Relaxed surfaces of RhNi4In2RuO12 (R3)

Miller indices refer to the conventional cell with roughly a = 5.2 Å, c = 27.2 Å. A slab's termination, or an adsorbate's site, needn't be the most stable one. Unless it was free, the lattice is the bulk crystal's, which may come from another functional.

A (0001) slab (2 In, 4 Ni, 12 O, 1 Rh and 1 Ru atoms, net moment 5 μB), relaxed in RPBE with the first 10 atoms held:
20
Lattice="5.2498 0 0 -2.6249 4.5465 0 0 0 23.2533" pbc="T T F"
Ni 0 0 6.53
O 3.433 0.028 6.832
O 0.933 1.559 6.832
O 3.509 2.959 6.832
Rh 2.625 1.515 7.864
In 0 3.031 8.243
O 1.763 0.262 9.232
O 4.141 1.396 9.232
O 1.97 2.888 9.232
Ni 0 0 10.149
Ni 2.625 1.515 10.592
O 0.768 1.505 11.502
O -1.706 3.129 11.502
O 0.938 4.459 11.502
Ru 0 3.031 12.503
In 0 0 13.029
O -0.839 1.753 13.836
O 1.526 2.943 13.836
O -0.687 4.397 13.836
Ni 2.625 1.515 14.207

A (0001) slab (2 In, 4 Ni, 12 O, 1 Rh and 1 Ru atoms, net moment 4.9 μB), relaxed in RPBE with the first 10 atoms held:
20
Lattice="5.2498 0 0 -2.6249 4.5465 0 0 0 23.2533" pbc="T T F"
Ni 2.625 1.515 6.563
O -0.844 1.765 6.934
O 1.518 2.933 6.934
O -0.674 4.395 6.934
In 0 0 7.705
Ru 0 3.031 8.28
O 0.755 1.472 9.261
O -1.728 3.156 9.261
O 0.973 4.465 9.261
Ni 2.625 1.515 10.173
Ni 0 0 10.631
O 1.802 0.203 11.518
O 4.173 1.459 11.518
O 1.9 2.884 11.518
In 0 3.031 12.576
Rh 2.625 1.515 12.863
O 3.44 0.05 13.928
O 0.949 1.542 13.928
O 3.486 2.954 13.928
Ni 0 0 14.238

A (0001) slab with O added as an adsorbate (6 In, 12 Ni, 37 O, 3 Rh and 3 Ru atoms, net moment 16.1 μB), relaxed in RPBE with the first 30 atoms held:
61
Lattice="0 9.0929 0 -7.8747 4.5465 0 0 0 23.2533" pbc="T T F"
Ni 0 0 6.53
Ni -2.625 4.546 6.53
Ni -5.25 9.093 6.53
O -1.741 2.959 6.832
O -4.441 4.575 6.832
O -6.942 6.105 6.832
O -1.692 6.105 6.832
O -4.366 7.505 6.832
O -7.066 9.121 6.832
O -1.817 9.121 6.832
O -4.317 10.652 6.832
O -6.991 12.052 6.832
Rh -2.625 1.515 7.864
Rh -5.25 6.062 7.864
Rh 0 6.062 7.864
In -5.25 3.031 8.243
In 0 3.031 8.243
In -2.625 7.577 8.243
O -1.109 1.396 9.232
O -3.28 2.888 9.232
O -6.111 4.809 9.232
O -0.861 4.809 9.232
O -3.734 5.943 9.232
O -5.904 7.435 9.232
O -0.655 7.435 9.232
O -3.486 9.355 9.232
O -6.359 10.489 9.232
Ni 0 0 10.149
Ni -2.625 4.546 10.149
Ni -5.25 9.093 10.149
Ni -2.67 10.542 10.514
Ni -7.853 10.622 10.521
Ni -5.245 6.068 10.616
O -6.972 12.238 11.36
O -4.281 4.431 11.48
O -7.11 6.181 11.46
O -4.575 10.495 11.508
O -4.375 7.63 11.593
O -1.808 5.949 11.721
O -1.868 9.046 11.712
O -1.858 2.696 11.829
O -7.139 9.08 11.852
Ru -5.359 12.13 12.362
Ru -2.73 7.524 12.644
Ru -7.858 7.196 12.782
Ni -0.147 5.843 12.972
Ni -2.576 10.436 12.978
In -5.326 9.092 13.209
In -2.796 4.431 13.267
O -3.776 2.625 13.718
O -5.901 4.315 13.668
O -6.383 10.864 13.719
O -0.786 4.173 13.836
O -0.83 1.383 13.883
O -3.65 6.224 13.95
O -1.081 7.212 13.894
O -6.292 7.36 13.937
O -3.321 8.968 13.888
Ni -5.421 5.872 14.642
In -7.748 13.197 14.765
O -6.549 5.305 15.942

A (0001) slab (6 In, 12 Ni, 36 O, 3 Rh and 3 Ru atoms, net moment 16 μB), relaxed in RPBE with the first 30 atoms held:
60
Lattice="0 9.0929 0 -7.8747 4.5465 0 0 0 23.2533" pbc="T T F"
Ni 0 0 6.53
Ni -2.625 4.546 6.53
Ni -5.25 9.093 6.53
O -1.741 2.959 6.832
O -4.441 4.575 6.832
O -6.942 6.105 6.832
O -1.692 6.105 6.832
O -4.366 7.505 6.832
O -7.066 9.121 6.832
O -1.817 9.121 6.832
O -4.317 10.652 6.832
O -6.991 12.052 6.832
Rh -2.625 1.515 7.864
Rh -5.25 6.062 7.864
Rh 0 6.062 7.864
In -5.25 3.031 8.243
In 0 3.031 8.243
In -2.625 7.577 8.243
O -1.109 1.396 9.232
O -3.28 2.888 9.232
O -6.111 4.809 9.232
O -0.861 4.809 9.232
O -3.734 5.943 9.232
O -5.904 7.435 9.232
O -0.655 7.435 9.232
O -3.486 9.355 9.232
O -6.359 10.489 9.232
Ni 0 0 10.149
Ni -2.625 4.546 10.149
Ni -5.25 9.093 10.149
Ni -2.687 10.545 10.497
Ni -7.856 10.618 10.512
Ni -5.24 6.058 10.623
O -6.966 12.229 11.374
O -4.337 4.431 11.545
O -7.092 6.145 11.465
O -4.572 10.511 11.542
O -1.79 5.923 11.626
O -4.373 7.619 11.59
O -1.868 9.091 11.645
O -1.885 2.693 11.784
O -7.139 9.012 11.829
Ru -5.433 12.118 12.483
Ru -2.645 7.521 12.594
Ru -0.001 2.63 12.76
Ni -0.141 5.81 12.928
Ni -2.593 10.434 12.959
In -2.778 4.376 13.191
In -5.311 9.027 13.167
O -1.001 7.28 13.656
O -6.375 10.785 13.721
O -3.77 2.611 13.766
O -0.792 4.188 13.813
O -5.905 4.276 13.848
O -3.287 8.944 13.85
O -0.868 1.456 13.878
O -3.468 6.229 13.939
O -6.345 7.351 14.001
Ni -5.249 5.909 14.256
In -0.065 8.606 15.185

A (0001) slab with O2H added as an adsorbate (1 H, 6 In, 12 Ni, 38 O, 3 Rh and 3 Ru atoms, net moment 14.4 μB), relaxed in RPBE with the first 30 atoms held:
63
Lattice="0 9.0929 0 -7.8747 4.5465 0 0 0 23.2533" pbc="T T F"
Ni -2.625 1.515 6.563
Ni -5.25 6.062 6.563
Ni 0 6.062 6.563
O -0.844 1.765 6.934
O -3.731 2.933 6.934
O -5.924 4.395 6.934
O -0.674 4.395 6.934
O -3.469 6.312 6.934
O -6.356 7.479 6.934
O -1.107 7.479 6.934
O -3.299 8.941 6.934
O -6.094 10.858 6.934
In 0 0 7.705
In -2.625 4.546 7.705
In -5.25 9.093 7.705
Ru -5.25 3.031 8.28
Ru 0 3.031 8.28
Ru -2.625 7.577 8.28
O -1.728 3.156 9.261
O -4.277 4.465 9.261
O -7.119 6.018 9.261
O -1.87 6.018 9.261
O -4.353 7.703 9.261
O -6.902 9.011 9.261
O -1.652 9.011 9.261
O -4.495 10.565 9.261
O -6.978 12.249 9.261
Ni -2.625 1.515 10.173
Ni -5.25 6.062 10.173
Ni 0 6.062 10.173
Ni -0.001 0 10.636
Ni -2.624 4.545 10.631
Ni -5.25 9.095 10.635
O -1.074 1.468 11.508
O -3.347 2.884 11.525
O -0.824 4.748 11.516
O -6.075 4.756 11.522
O -3.704 6.006 11.515
O -5.977 7.434 11.522
O -0.73 7.428 11.513
O -3.445 9.298 11.521
O -6.33 10.555 11.519
In -5.256 3.039 12.583
In -7.873 7.576 12.581
In -2.63 7.577 12.575
Rh -2.606 1.52 12.86
Rh -5.249 6.063 12.864
Rh -0.009 6.071 12.866
O -1.756 2.955 13.942
O -4.432 4.609 13.93
O -1.683 6.092 13.93
O -4.4 7.515 13.929
O -1.774 9.136 13.877
O -7.059 9.157 13.93
O -4.28 10.648 13.928
O -7.002 12.028 13.904
O -6.918 6.133 13.957
Ni -2.626 4.546 14.248
Ni -5.246 9.121 14.223
Ni -0.027 9.067 14.503
H -6.647 6.326 15.661
O -7.144 4.613 16.2
O -6.778 5.899 16.57
